Relaxed structures: Fm-3m LiCl(100) on F-43m SiC(110)

6 cells of LiCl(100) on 6 of SiC(110), with [011] along [1-1-1]; the film is strained by +4.8% and −1.2% in the plane and −1.1% along its normal. The learned potential PET-MAD placed the film on the substrate, for up to three pairs of terminations. DFT then relaxed up to 6 Å on each side of the interface, with the rest of the substrate held and the rest of the film rigid, and the same atoms of each slab alone.

The interface (72 C, 48 Cl, 48 Li and 72 Si atoms), relaxed in r2SCAN+rVV10:
240
Lattice="6.1523 4.3503 0 -6.1523 8.7007 0 0 0 51.2" pbc="T T F"
C -0.002 1.129 6.653
C -3.079 5.479 6.653
C -0.002 5.479 6.653
C 3.074 5.479 6.653
C -3.079 9.83 6.653
C -0.002 9.83 6.653
Si 1.534 1.952 6.89
Si -1.542 6.303 6.89
Si 1.534 6.303 6.89
Si 4.61 6.303 6.89
Si -1.542 10.653 6.89
Si 1.534 10.653 6.89
Si -0.001 0.003 8.122
Si -3.077 4.353 8.122
Si -0.001 4.353 8.122
Si 3.075 4.353 8.122
Si -3.077 8.703 8.122
Si -0.001 8.703 8.122
C -1.54 3.291 8.159
C 1.536 3.291 8.159
C 4.612 3.291 8.159
C -4.616 7.641 8.159
C -1.54 7.641 8.159
C 1.536 7.641 8.159
C -0.002 1.084 9.704
Si 1.537 2.173 9.73
C -3.078 5.435 9.704
C -0.002 5.435 9.704
C 3.075 5.435 9.704
Si -1.539 6.523 9.73
Si 1.537 6.523 9.73
Si 4.613 6.523 9.73
C -3.078 9.785 9.704
C -0.002 9.785 9.704
Si -1.539 10.873 9.73
Si 1.537 10.873 9.73
Si -0.001 0.002 11.244
C -1.54 3.267 11.248
C 1.536 3.267 11.248
C 4.613 3.267 11.248
Si -3.077 4.353 11.244
Si -0.001 4.353 11.244
Si 3.075 4.353 11.244
C -4.616 7.617 11.248
C -1.54 7.617 11.248
C 1.536 7.617 11.248
Si -3.077 8.703 11.244
Si -0.001 8.703 11.244
C 0 1.088 12.783
Si -1.538 2.175 12.783
Si 1.538 2.175 12.783
C -3.076 5.438 12.783
C 0 5.438 12.783
C 3.076 5.438 12.783
Si -4.614 6.526 12.783
Si -1.538 6.525 12.783
Si 1.538 6.525 12.783
C -3.076 9.788 12.783
C 0 9.788 12.783
Si -1.538 10.876 12.783
Si 0 0 14.321
C -1.538 3.263 14.321
C 1.538 3.263 14.321
C 4.614 3.263 14.321
Si -3.076 4.35 14.321
Si 0 4.35 14.321
Si 3.076 4.35 14.321
C -4.614 7.613 14.321
C -1.538 7.613 14.321
C 1.538 7.613 14.321
Si -3.076 8.701 14.321
Si 0 8.701 14.321
C 0 1.088 15.859
Si -1.538 2.175 15.859
Si 1.538 2.175 15.859
C -3.076 5.438 15.859
C 0 5.438 15.859
C 3.076 5.438 15.859
Si -4.614 6.526 15.859
Si -1.538 6.525 15.859
Si 1.538 6.525 15.859
C -3.076 9.788 15.859
C 0 9.788 15.859
Si -1.538 10.876 15.859
Si 0 0 17.397
C -1.538 3.263 17.397
C 1.538 3.263 17.397
C 4.614 3.263 17.397
Si -3.076 4.35 17.397
Si 0 4.35 17.397
Si 3.076 4.35 17.397
C -4.614 7.613 17.397
C -1.538 7.613 17.397
C 1.538 7.613 17.397
Si -3.076 8.701 17.397
Si 0 8.701 17.397
C -0.001 1.087 18.947
Si -1.536 2.18 18.942
Si 1.535 2.175 18.937
C -3.077 5.439 18.939
C 0.001 5.444 18.932
C 3.075 5.443 18.935
Si -1.541 6.528 18.933
Si 1.538 6.535 18.943
C -3.077 9.794 18.934
C -0.001 9.787 18.943
Si -1.534 10.879 18.94
Si 1.535 10.877 18.939
C -1.537 3.256 20.48
C 1.538 3.254 20.48
Si -3.076 4.349 20.48
Si -0.001 4.344 20.45
Si 3.08 4.343 20.454
C -4.62 7.6 20.473
C -1.541 7.608 20.464
C 1.539 7.612 20.482
Si -3.084 8.686 20.45
Si -0.001 8.698 20.483
C -1.537 11.955 20.481
Si 0.001 13.047 20.49
Si 1.53 2.161 22.048
C -3.078 5.447 22.033
C 0.01 5.482 22.005
C 3.08 5.472 22.02
Si -1.548 6.522 22.022
C -3.078 9.806 22.02
Si -1.536 10.868 22.049
C -0.006 1.101 22.064
Si -1.527 2.19 22.074
Si -4.613 6.524 22.059
Si 1.547 6.554 22.063
C 0 9.802 22.056
Si 3.086 4.145 23.277
Si -0.015 4.165 23.269
Si -3.09 8.461 23.281
C -1.526 3.306 23.549
C 1.534 3.309 23.539
C 4.602 3.269 23.539
C -4.618 7.632 23.519
C -1.531 7.623 23.498
Si 0.007 8.561 23.456
Si 3.087 8.591 23.463
Si 0.005 12.918 23.487
C 1.552 7.628 23.566
Li 1.063 2.583 25.42
Li -1.384 6.929 25.406
Cl -3.108 5.373 25.469
Li -1.35 11.277 25.498
Cl -0.083 0.615 25.579
Li 1.68 7.26 25.64
Cl -0.191 9.229 25.7
Cl 0.347 5.24 26.43
Cl 2.879 2.408 26.84
Li -1.713 4.35 27.03
Cl 3.482 6.681 27
Li 2.561 4.633 27.25
Li 2.504 1.99 29.28
Cl -2.133 5.282 29.251
Cl -0.049 2.407 29.409
Li 3.449 7.006 29.416
Cl 0.885 7.491 29.431
Cl -4.105 8.186 29.386
Cl -1.007 10.439 29.435
Li 5.749 4.259 29.544
Li 1.423 10.023 29.514
Cl 2.936 4.549 29.55
Li 0.385 4.978 29.555
Li -1.559 8.007 29.554
Cl 2.497 2.045 31.952
Li -0.066 2.408 31.952
Cl 5.573 4.22 31.952
Li 3.01 4.583 31.952
Cl 0.447 4.945 31.952
Li -2.117 5.308 31.952
Cl 3.523 7.12 31.952
Li 0.959 7.483 31.952
Cl -1.604 7.846 31.952
Li -4.168 8.208 31.952
Cl 1.472 10.021 31.952
Li -1.092 10.383 31.952
Li 2.497 2.045 34.466
Cl -0.066 2.408 34.466
Li 5.573 4.22 34.466
Cl 3.01 4.583 34.466
Li 0.447 4.945 34.466
Cl -2.117 5.308 34.466
Li 3.523 7.12 34.466
Cl 0.959 7.483 34.466
Li -1.604 7.846 34.466
Cl -4.168 8.208 34.466
Li 1.472 10.021 34.466
Cl -1.092 10.383 34.466
Cl 2.497 2.045 36.98
Li -0.066 2.408 36.98
Cl 5.573 4.22 36.98
Li 3.01 4.583 36.98
Cl 0.447 4.945 36.98
Li -2.117 5.308 36.98
Cl 3.523 7.12 36.98
Li 0.959 7.483 36.98
Cl -1.604 7.846 36.98
Li -4.168 8.208 36.98
Cl 1.472 10.021 36.98
Li -1.092 10.383 36.98
Li 2.497 2.045 39.493
Cl -0.066 2.408 39.493
Li 5.573 4.22 39.493
Cl 3.01 4.583 39.493
Li 0.447 4.945 39.493
Cl -2.117 5.308 39.493
Li 3.523 7.12 39.493
Cl 0.959 7.483 39.493
Li -1.604 7.846 39.493
Cl -4.168 8.208 39.493
Li 1.472 10.021 39.493
Cl -1.092 10.383 39.493
Cl 2.495 2.043 41.978
Li -0.054 2.415 42.043
Cl 5.571 4.218 41.978
Li 3.022 4.59 42.043
Cl 0.444 4.943 41.978
Li -2.105 5.315 42.043
Cl 3.521 7.118 41.978
Li 0.971 7.49 42.043
Cl -1.606 7.843 41.978
Li -4.155 8.215 42.043
Cl 1.47 10.018 41.978
Li -1.079 10.39 42.043
Li 2.502 2.049 44.383
Li 5.578 4.224 44.383
Li 0.451 4.949 44.383
Li 3.527 7.124 44.383
Li -1.6 7.849 44.383
Li 1.477 10.024 44.383
Cl -0.064 2.406 44.555
Cl 3.012 4.581 44.555
Cl -2.115 5.306 44.555
Cl 0.961 7.481 44.555
Cl -4.165 8.206 44.555
Cl -1.089 10.382 44.555

The strained slab of Fm-3m LiCl(100) alone (48 Cl and 48 Li atoms), relaxed in r2SCAN+rVV10:
96
Lattice="6.1523 4.3503 0 -6.1523 8.7007 0 0 0 30.72" pbc="T T F"
Cl 2.508 2.051 6.528
Cl 5.585 4.226 6.528
Cl 0.458 4.951 6.528
Cl 3.534 7.126 6.528
Cl -1.593 7.851 6.528
Cl 1.483 10.026 6.528
Li -0.054 2.416 6.7
Li 3.022 4.591 6.7
Li -2.105 5.316 6.7
Li 0.971 7.491 6.7
Li -4.155 8.216 6.7
Li -1.079 10.391 6.7
Li 2.509 2.053 9.041
Li 5.585 4.228 9.041
Li 0.458 4.953 9.041
Li 3.534 7.128 9.041
Li -1.592 7.853 9.041
Li 1.484 10.028 9.041
Cl -0.055 2.414 9.104
Cl 3.021 4.589 9.104
Cl -2.106 5.314 9.104
Cl 0.97 7.49 9.104
Cl -4.157 8.215 9.104
Cl -1.081 10.39 9.104
Cl 2.508 2.053 11.589
Li -0.055 2.416 11.589
Cl 5.584 4.228 11.589
Li 3.021 4.591 11.589
Cl 0.457 4.953 11.589
Li -2.106 5.316 11.589
Cl 3.534 7.129 11.589
Li 0.97 7.491 11.589
Cl -1.593 7.854 11.589
Li -4.157 8.216 11.589
Cl 1.483 10.029 11.589
Li -1.081 10.391 11.589
Li 2.508 2.053 14.102
Cl -0.055 2.416 14.102
Li 5.584 4.228 14.102
Cl 3.021 4.591 14.102
Li 0.457 4.953 14.102
Cl -2.106 5.316 14.102
Li 3.534 7.129 14.102
Cl 0.97 7.491 14.102
Li -1.593 7.854 14.102
Cl -4.157 8.216 14.102
Li 1.483 10.029 14.102
Cl -1.081 10.391 14.102
Cl 2.508 2.053 16.616
Li -0.055 2.416 16.616
Cl 5.584 4.228 16.616
Li 3.021 4.591 16.616
Cl 0.457 4.953 16.616
Li -2.106 5.316 16.616
Cl 3.534 7.129 16.616
Li 0.97 7.491 16.616
Cl -1.593 7.854 16.616
Li -4.157 8.216 16.616
Cl 1.483 10.029 16.616
Li -1.081 10.391 16.616
Li 2.508 2.053 19.13
Cl -0.055 2.416 19.13
Li 5.584 4.228 19.13
Cl 3.021 4.591 19.13
Li 0.457 4.953 19.13
Cl -2.106 5.316 19.13
Li 3.534 7.129 19.13
Cl 0.97 7.491 19.13
Li -1.593 7.854 19.13
Cl -4.157 8.216 19.13
Li 1.483 10.029 19.13
Cl -1.081 10.391 19.13
Cl 2.506 2.051 21.615
Cl 5.582 4.226 21.615
Cl 0.455 4.951 21.615
Cl 3.531 7.126 21.615
Cl -1.596 7.851 21.615
Cl 1.481 10.026 21.615
Li -0.043 2.423 21.68
Li 3.033 4.598 21.68
Li -2.094 5.323 21.68
Li 0.982 7.498 21.68
Li -4.145 8.223 21.68
Li -1.069 10.398 21.68
Li 2.513 2.057 24.019
Li 5.589 4.232 24.019
Li 0.462 4.957 24.019
Li 3.538 7.132 24.019
Li -1.589 7.857 24.019
Li 1.487 10.032 24.019
Cl -0.053 2.414 24.192
Cl 3.023 4.589 24.192
Cl -2.104 5.314 24.192
Cl 0.972 7.489 24.192
Cl -4.155 8.214 24.192
Cl -1.079 10.39 24.192
